Relaxed structures: amorphous Zr86Hf14 oxynitride with 22% N

A learned potential made each cell by melting and quenching, and DFT then relaxed it at 0 K.

A cell of the glass, with its volume free (Hf5N14O49Zr30), relaxed in r2SCAN+rVV10:
98
Lattice="10.6327 0 0 0 10.6327 0 0 0 10.6327" pbc="T T T"
O 7.63 7.334 0.019
Zr 1.045 5.759 0.15
O 8.326 1.968 0.255
O 2.478 9.198 0.313
N 10.514 0.473 0.395
N 2.754 1.323 0.452
N 2.643 4.208 0.636
N 7.165 4.6 0.576
O 5.577 0.444 0.666
Zr 6.598 9.209 0.777
O 9.762 5.445 0.895
Hf 6.326 2.283 1.019
Zr 4.655 4.801 1.329
O 4.64 8.443 1.259
Zr 0.539 8.568 1.537
Zr 1.757 2.685 1.665
O 10.345 3.071 1.817
Zr 3.638 10.422 1.816
Zr 8.051 6.17 1.884
O 1.46 6.793 1.906
O 7.925 10.246 1.924
Zr 9.343 1.125 2.054
O 9.56 7.556 2.408
O 6.986 7.995 2.512
N 5.077 3.129 2.6
O 7.535 2.201 2.718
O 3.757 5.986 2.733
O 2.009 9.652 2.758
O 6.227 5.671 2.904
O 10.246 10 2.943
O 2.589 1.569 3.24
Zr 5.013 7.598 3.188
O 8.625 4.698 3.322
O 1.738 4.084 3.429
N 4.932 9.947 3.412
Zr 8.558 8.956 3.507
Hf 6.81 3.803 3.813
Hf 10.339 3.816 3.916
N 10.162 1.707 4.097
Zr 2.114 6.261 4.061
Zr 1.193 0.246 4.186
O 3.297 7.913 4.266
Hf 3.452 3.319 4.519
O 0.124 5.855 4.571
Zr 5.789 0.512 4.734
N 7.636 10.206 4.888
O 5.297 4.05 5.093
O 8.455 7.596 5.099
O 5.645 7.527 5.323
O 4.337 1.786 5.479
O 7.29 2.279 5.469
N 3.208 5.246 5.541
O 10.367 10.05 5.61
Zr 8.988 0.965 5.723
N 2.328 10.168 5.797
O 1.871 2.544 5.872
O 9.647 3.858 5.885
O 7.455 5.113 5.887
Zr 9.442 6.008 6.106
Zr 3.773 8.614 6.124
O 1.779 7.497 6.227
Zr 5.387 5.65 6.278
Zr 7.222 8.666 6.384
N 5.348 10.014 6.58
Zr 3.045 1.096 6.924
Zr 0.81 9.089 7.032
Zr 7.683 3.395 7.255
O 0.455 5.306 7.319
Zr 2.382 5.855 7.429
O 9.876 7.68 7.358
Zr 0.595 3.209 7.547
O 7.982 10.211 7.512
N 9.453 2.013 7.584
O 4.2 7.061 7.554
O 5.895 4.582 7.928
O 7.312 7.245 7.954
O 2.733 4.001 8.118
O 2.613 9.318 8.268
N 1.681 1.598 8.445
Zr 5.988 0.143 8.466
O 4.393 1.372 8.487
O 7.089 1.861 8.621
O 10.405 9.921 8.634
O 8.446 4.685 8.706
Zr 9.031 0.776 9.223
Zr 9.079 8.198 9.208
O 2.283 6.597 9.393
Zr 6.665 5.768 9.461
O 5.403 9.096 9.466
Hf 3.29 2.791 9.63
O 0.325 3.95 9.663
Zr 3.747 7.992 9.809
Zr 1.512 0.082 9.855
O 7.851 9.864 9.899
O 5.055 3.278 10.438
O 4.892 6.258 10.351
N 10.611 7.72 10.373
Zr 9.111 3.874 10.542

A cell of the glass, with its volume free (Hf5N14O51Zr31), relaxed in r2SCAN+rVV10:
101
Lattice="10.6598 0 0 0 10.6598 0 0 0 10.6598" pbc="T T T"
O 9.174 3.159 0.078
O 1.807 6.574 0.116
N 7.93 9.972 0.215
N 4.047 8.233 0.384
O 4.385 5.453 0.541
O 0.019 0.632 0.658
O 1.332 2.857 0.746
Zr 2.441 4.579 0.665
O 6.701 7.576 0.747
O 2.841 0.445 1.176
O 5.221 1.665 1.206
N 7.3 4.855 1.237
O 10.239 5.749 1.222
Zr 5.427 3.705 1.33
O 8.235 1.435 1.579
Zr 8.348 6.664 1.66
Zr 5.166 6.877 1.757
Zr 9.27 10.175 1.789
Zr 0.81 7.329 1.886
O 5.43 9.839 1.897
Zr 8.701 3.44 2.144
N 1.432 9.256 2.129
Zr 1.341 1.581 2.273
O 3.467 3.596 2.262
O 9.515 8.21 2.403
Zr 3.53 9.375 2.423
Zr 6.436 0.874 2.601
O 1.922 5.586 2.615
O 5.325 5.192 2.972
N 6.985 2.947 3.247
O 0.004 3.149 3.18
O 6.984 7.249 3.291
O 3.942 7.496 3.284
O 7.814 10.118 3.254
O 10.607 0.434 3.407
O 8.889 5.249 3.456
Hf 3.57 4.962 4.048
Zr 0.291 5.164 3.99
O 2.33 1.49 4.085
O 0.569 7.313 4.071
O 5.435 0.971 4.375
Zr 6.864 5.425 4.433
Hf 0.858 9.464 4.367
O 2.931 9.533 4.362
Zr 7.65 8.762 4.779
O 4.771 3.607 4.901
O 1.899 3.906 4.889
Zr 0.567 2.213 5.2
Zr 7.053 2.224 5.289
O 5.24 6.245 5.449
Zr 3.936 1.903 5.528
O 9.66 8.995 5.489
N 9.188 2.148 5.599
O 2.705 6.127 5.572
Zr 3.746 7.933 5.619
O 5.818 8.907 5.71
O 7.773 6.937 5.809
O 7.548 0.063 5.892
O 7.484 4.147 5.918
O 0.666 0.319 6.015
N 10.531 5.271 5.978
O 1.643 8.596 6.238
Zr 0.028 7.29 6.441
O 3.697 0.119 6.747
Hf 9.27 0.508 6.994
N 5.776 1.916 6.976
Zr 9.296 3.827 6.974
O 3.395 3.087 7.147
Zr 2 4.66 7.119
N 0.689 2.955 7.197
Zr 6.209 6.979 7.274
Zr 5.848 10.528 7.25
N 4.314 7.904 7.61
Zr 1.906 10.328 7.587
O 1.353 6.574 8.037
O 9.615 7.414 8.078
Zr 5.097 3.709 8.322
N 6.433 5.277 8.345
N 9.201 2.081 8.414
O 3.602 5.293 8.406
O 10.381 10.048 8.379
O 7.776 10.645 8.361
O 9.519 4.812 8.739
O 6.816 8.404 8.691
O 2.144 8.916 9.018
Hf 3.23 7.165 9.179
O 5.136 0.097 9.315
N 1.956 0.947 9.289
Zr 8.814 8.893 9.276
Zr 0.388 2.564 9.4
O 1.233 4.445 9.502
Hf 10.642 6.27 9.633
Zr 7.768 4.723 9.836
N 6.469 2.98 9.868
Zr 7.929 1.51 9.988
O 3.847 3.286 10.152
O 8.635 6.735 10.226
Zr 3.817 1.329 10.26
Zr 5.873 9.175 10.497
O 10.571 8.391 10.613
Zr 1.362 9.915 10.615

A cell of the glass, with its volume free (Hf5N14O49Zr30), relaxed in r2SCAN+rVV10:
98
Lattice="10.6194 0 0 0 10.6194 0 0 0 10.6194" pbc="T T T"
O 2.546 3.75 0.083
Hf 0.534 5.267 0.232
N 8.905 9.017 0.232
Zr 4.619 4.113 0.704
O 9.616 6.602 0.871
O 2.961 0.879 1.069
O 3.753 8.904 1.144
O 6.776 0.525 1.263
Zr 1.009 2.038 1.272
N 10.488 0.232 1.355
O 1.535 6.775 1.368
Zr 0.08 8.432 1.39
O 8.618 3.948 1.601
O 6.78 7.64 1.574
Zr 7.735 5.829 1.721
O 3.845 6.228 1.924
N 0.833 4.196 2.041
Zr 7.723 9.468 1.974
O 6.028 4.839 2.083
Zr 7.648 2.148 2.42
Hf 5.023 7.764 2.614
Zr 2.912 10.185 2.637
O 3.671 3.801 2.786
Hf 2.16 5.478 2.971
O 9.39 8.787 3.026
O 9.715 2.276 3.143
O 1.196 9.138 3.079
O 1.55 1.235 3.207
O 5.971 9.5 3.236
Zr 10.186 0.239 3.439
O 8.106 0.349 3.394
Zr 9.935 4.349 3.59
O 8.352 5.862 3.648
O 0.407 6.314 3.767
O 3.571 8.566 3.815
N 6.629 2.749 4.002
O 3.928 0.633 4.119
Zr 5.447 4.539 4.105
Zr 2.906 2.476 4.264
N 5.586 6.797 4.325
O 1.362 3.92 4.524
O 2.877 6.045 4.918
Zr 0.366 8.009 4.853
Zr 5.797 10.572 5.012
N 0.225 10.258 5.437
N 4.072 3.696 5.459
N 9.399 3.764 5.538
Zr 7.354 6.859 5.509
O 6.821 4.899 5.619
Zr 4.031 7.612 5.58
O 9.183 7.942 5.628
O 8.591 1.192 5.906
Zr 7.437 2.958 6.113
O 6.999 9.15 6.067
N 2.167 1.858 6.201
O 2.012 8.268 6.166
Zr 2.353 10.425 6.216
Hf 2.105 4.651 6.309
N 4.409 9.651 6.3
O 5.906 1.457 6.434
Hf 10.528 2.011 6.351
O 0.731 6.253 6.761
Zr 8.956 9.894 6.777
O 5.382 7.06 7.063
Zr 4.408 2.66 7.228
Zr 9.717 5.03 7.225
N 0.605 3.623 7.505
O 8.015 6.342 7.47
O 5.936 3.814 7.755
O 10.092 0.796 7.887
O 3.155 4.177 7.947
O 8.431 3.431 7.985
Zr 5.747 9.119 8.004
O 1.899 10.057 8.073
Zr 1.293 8.005 8.217
N 9.949 8.635 8.317
O 7.455 10.333 8.342
Zr 6.021 5.711 8.592
O 3.493 1.612 8.78
Zr 1.834 2.886 8.999
O 3.515 8.357 9
O 6.657 7.758 9.205
O 9.76 5.439 9.292
O 1.662 6.372 9.463
Zr 8.626 7.38 9.513
O 5.082 10.375 9.495
Zr 10.056 10.545 9.802
O 1.228 1.127 9.937
Zr 3.013 10.411 9.854
Zr 6.64 1.024 9.976
Zr 8.518 3.587 9.974
N 4.592 5.678 10.021
O 8.636 1.511 10.149
O 7.454 5.493 10.171
O 0.004 3.297 10.323
O 1.248 9.016 10.34
N 6.256 2.943 10.574
Zr 3.234 7.122 10.612

A cell of the glass, with its volume free (Hf5N14O49Zr30), relaxed in r2SCAN+rVV10:
98
Lattice="10.6167 0 0 0 10.6167 0 0 0 10.6167" pbc="T T T"
Zr 6.661 1.586 0.124
Zr 1.667 2.208 0.207
Zr 4.998 9.325 0.437
O 10.125 10.172 0.409
Zr 1.567 9.226 0.568
O 7.174 9.261 0.646
Zr 4.301 4.036 0.785
O 6.264 5.201 0.836
Zr 7.155 7.122 0.836
O 10.105 5.155 1.026
Zr 9.238 3.209 1.194
O 9.179 7.634 1.322
O 5.465 0.448 1.621
O 1.489 0.501 1.606
O 8.145 1.254 1.664
O 3.416 9.373 1.73
Zr 8.779 9.656 1.781
O 3.038 2.684 1.989
O 5.826 2.872 2.041
O 5.393 7.879 2.046
O 0.481 2.74 2.077
N 1.405 7.836 2.067
O 4.067 5.353 2.253
Zr 3.53 0.697 2.457
Zr 3.395 7.27 2.606
N 8.383 4.104 2.861
Zr 9.443 6.03 2.86
N 7.445 6.573 2.896
Zr 6.34 4.675 3.049
Zr 0.402 0.969 3.346
Zr 6.593 1.244 3.44
Zr 1.805 3.867 3.471
O 7.305 9.824 3.474
N 10.007 9.704 3.614
O 2.078 10.328 3.895
O 2.177 6.003 4.028
Zr 6.183 7.775 4.038
Hf 0.897 8.398 4.072
N 4.678 0.824 4.212
O 10.521 4.585 4.157
O 8.995 1.398 4.278
N 4 8.051 4.451
N 1.21 2.266 4.623
O 3.491 3.733 4.582
O 10.177 7.025 4.558
Hf 8.81 3.336 4.744
N 5.565 5.845 4.709
N 6.604 3.088 4.764
Hf 8.595 9.946 5.186
O 7.658 8.171 5.442
Zr 3.593 5.763 5.501
Zr 3.248 9.726 5.541
Zr 4.557 2.318 5.678
O 7.099 0.488 5.801
N 8.403 5.449 5.965
N 1.531 8.712 6.046
Zr 10.442 5.551 6.162
Zr 6.496 4.746 6.282
O 2.868 1.106 6.444
O 9.933 3.418 6.456
Zr 1.202 2.416 6.699
O 1.681 4.483 6.679
O 4.456 4.149 6.874
Zr 8.04 7.308 7.3
O 8.869 9.585 7.346
O 5.173 1.339 7.404
N 3.268 6.632 7.365
O 10.096 7.013 7.541
O 3.784 9.359 7.541
O 10.317 1.322 7.6
O 6.409 8.722 7.714
Zr 6.775 0.058 7.755
O 7.28 3.475 7.792
N 6.329 6.153 7.765
Zr 1.815 8.124 8.056
Hf 4.878 7.505 8.339
Zr 3.527 0.658 8.546
Zr 9.125 2.891 8.52
Hf 2.792 4.774 8.527
O 2.353 2.539 8.555
O 10.107 4.587 8.79
O 1.508 10.348 8.771
Zr 10.071 10.4 8.945
O 8.068 0.859 9.147
O 1.544 6.222 9.18
Zr 6.541 4.673 9.392
O 5.496 0.075 9.528
O 4.468 5.27 9.551
O 8.132 6.438 9.644
O 0.258 8.351 9.573
Zr 10.233 6.292 9.89
O 3.18 8.547 9.901
O 5.349 2.914 9.975
O 10.386 2.089 10.139
O 5.611 7.61 10.157
N 7.926 3.297 10.3
O 3.239 0.889 10.56
O 2.41 4.085 10.567

A cell of the glass, with its volume free (Hf5N14O51Zr31), relaxed in r2SCAN+rVV10:
101
Lattice="10.8005 0 0 0 10.8005 0 0 0 10.8005" pbc="T T T"
Zr 7.789 6.889 0.04
Zr 4.212 6.258 0.156
Zr 0.978 6.846 0.312
O 5.144 0.655 0.63
O 9.658 7.428 0.607
O 2.037 2.722 0.789
O 7.578 8.944 0.784
Zr 4.209 2.771 0.881
O 0.232 0.352 0.971
O 6.247 2.924 1.018
O 0.823 8.738 1.155
Zr 9.504 9.532 1.17
O 2.958 10.159 1.413
O 8.356 0.908 1.567
O 2.801 7.04 1.641
O 10.339 2.729 1.74
O 6.583 6.583 1.739
N 4.353 4.723 1.798
O 8.411 4.783 1.805
O 0.811 5.441 1.835
O 5.135 8.972 1.808
Hf 1.267 1.643 2.402
Zr 6.474 4.483 2.416
Hf 4.609 0.041 2.578
O 3.459 1.732 2.581
Zr 6.92 8.519 2.758
Zr 10.042 4.453 2.858
Zr 2.765 5.506 3.008
Zr 2.288 8.771 3.057
N 8.909 9.364 3.09
Zr 7.837 1.241 3.542
O 6.271 2.632 3.603
N 6.393 10.551 3.64
N 1.24 10.764 3.71
O 0.971 2.981 3.827
O 3.418 7.142 4.089
N 0.686 8.174 4.152
N 3.761 9.902 4.235
O 9.348 6.081 4.267
O 8.767 3.567 4.354
O 9.558 1.038 4.544
O 6.305 5.16 4.453
O 1.269 5.286 4.469
O 6.032 7.904 4.516
Zr 10.307 9.867 4.543
O 3.681 4.692 4.852
Zr 2.561 0.411 5.28
O 3.409 2.237 5.291
Zr 0.215 6.68 5.349
Zr 5.578 9.73 5.414
Zr 5.487 2.567 5.534
Zr 4.802 6.375 5.452
Zr 1.903 3.626 5.604
Zr 7.969 5.424 5.672
O 7.398 1.56 5.895
Hf 9.535 2.57 5.982
O 0.895 1.652 6.205
O 4.882 0.681 6.472
O 10.798 4.194 6.451
O 7.163 9.518 6.71
N 9.98 9.715 6.713
O 6.554 6.514 6.786
O 9.441 6.561 6.865
O 4.615 8.576 6.934
O 1.129 7.495 7.044
O 2.19 10.163 6.966
N 5.475 3.785 7.118
N 8.339 4.017 7.166
O 3.634 6.332 7.268
Zr 0.42 0.278 7.69
O 9.535 1.503 7.737
O 2.27 3.722 7.661
Zr 7.821 0.3 7.833
Zr 2.775 8.245 7.915
Zr 6.418 8.121 8.14
Zr 10.082 8.147 8.076
Zr 4.044 4.593 8.242
Zr 9.935 4.935 8.302
Zr 4.692 0.959 8.506
N 6.635 1.745 8.728
Zr 7.012 3.813 8.799
O 8.274 8.076 8.993
O 0.586 9.381 9.089
N 6.099 10.153 9.154
O 0.121 6.484 9.265
O 3.379 10.402 9.397
O 1.036 1.192 9.509
O 8.273 5.386 9.511
N 3.893 2.569 9.554
Hf 1.902 3.136 9.639
O 10.711 3.602 9.617
O 5.414 4.881 9.753
O 8.849 0.185 9.917
N 5.678 7.498 9.997
N 2.863 7.953 10.027
O 2.674 5.114 10.103
O 8.246 2.808 10.274
Zr 4.8 9.33 10.581
Hf 1.72 10.117 10.628
Zr 9.954 1.932 10.679
Zr 7.058 1.097 10.75

A cell of the glass, with its volume free (Hf5N14O49Zr30), relaxed in r2SCAN+rVV10:
98
Lattice="10.7425 0 0 0 10.7425 0 0 0 10.7425" pbc="T T T"
N 8.737 7.383 0.035
O 3.886 3.547 0.082
O 2.919 8.782 0.056
O 0.66 6.537 0.19
Zr 6.119 10.673 0.452
O 6.754 3.339 0.626
O 4.254 0.61 0.883
Zr 0.289 1.363 0.994
N 0.801 3.396 1.052
Hf 10.39 8.374 1.11
N 5.705 6.241 1.191
Zr 5.117 4.329 1.543
O 8.937 4.932 1.637
Zr 7.425 7.349 1.616
O 5.922 8.9 1.651
O 0.681 10.005 1.692
Zr 2.725 10.192 1.653
O 2.902 5.127 1.92
O 8.712 9.201 1.965
O 9.417 1.475 2.229
O 1.877 1.329 2.312
Zr 7.893 3.014 2.314
N 6.746 1.045 2.591
O 3.335 8.271 2.598
O 0.324 7.231 2.683
O 3.969 2.938 2.846
Hf 2.014 3.296 2.895
Zr 2.239 6.641 3.208
N 6.272 3.871 3.342
O 8.406 6.906 3.283
Zr 8.392 10.697 3.324
Zr 9.891 5.519 3.427
O 3.953 10.562 3.542
O 1.042 4.976 3.75
Zr 5.125 8.794 3.7
Zr 5.228 1.732 3.843
O 9.099 3.705 3.997
O 6.073 7.061 4.177
O 3.683 5.958 4.529
O 6.811 9.651 4.5
N 1.743 2.654 4.903
Hf 5.568 5.125 4.917
O 9.152 9.111 4.952
O 1.005 10.46 4.956
N 8.93 1.099 5.064
O 1.862 7.762 5.104
Hf 7.855 7.444 5.2
O 9.882 6.625 5.386
Zr 0.181 1.559 5.548
O 6.488 2.081 5.457
Zr 2.971 10.363 5.568
O 4.134 1.211 5.66
O 4.284 8.775 5.692
Zr 8.237 3.163 5.807
N 7.46 5.264 5.846
Zr 0.18 8.715 5.92
O 4.537 3.769 6.118
Hf 3.157 6.789 6.378
Zr 8.01 10.451 6.477
Zr 2.695 3.18 6.65
O 5.178 6.428 6.701
N 10.041 3.47 6.801
O 2.019 5.167 6.836
Zr 10.475 5.602 7.113
N 7.524 8.229 7.152
O 5.967 10.497 7.206
Zr 5.565 1.795 7.263
O 1.968 9.795 7.282
O 1.058 1.586 7.376
N 9.804 9.958 7.451
O 7.842 1.536 7.636
N 0.413 7.487 7.688
Zr 5.493 8.556 7.748
Zr 6.865 5.613 7.87
O 3.676 1.775 7.95
O 3.467 7.829 8.122
O 6.527 3.64 8.158
N 8.871 6.02 8.433
Zr 0.048 2.945 8.693
Zr 9.237 8.128 8.685
Zr 0.658 10.572 8.671
O 2.086 3.191 9.102
O 0.447 4.949 9.107
O 5.909 6.905 9.136
Zr 1.769 7.671 9.41
O 5.619 1.427 9.551
Zr 7.564 2.27 9.59
O 10.298 1.277 9.721
O 5.527 9.3 9.743
O 9.075 3.572 9.815
N 0.144 8.989 9.899
Zr 3.557 1.784 9.964
O 3.186 6.24 10.097
O 1.942 0.584 10.392
Zr 9.61 5.46 10.464
O 7.866 0.611 10.626
Zr 2.038 4.639 10.654
Zr 4.684 7.515 10.664
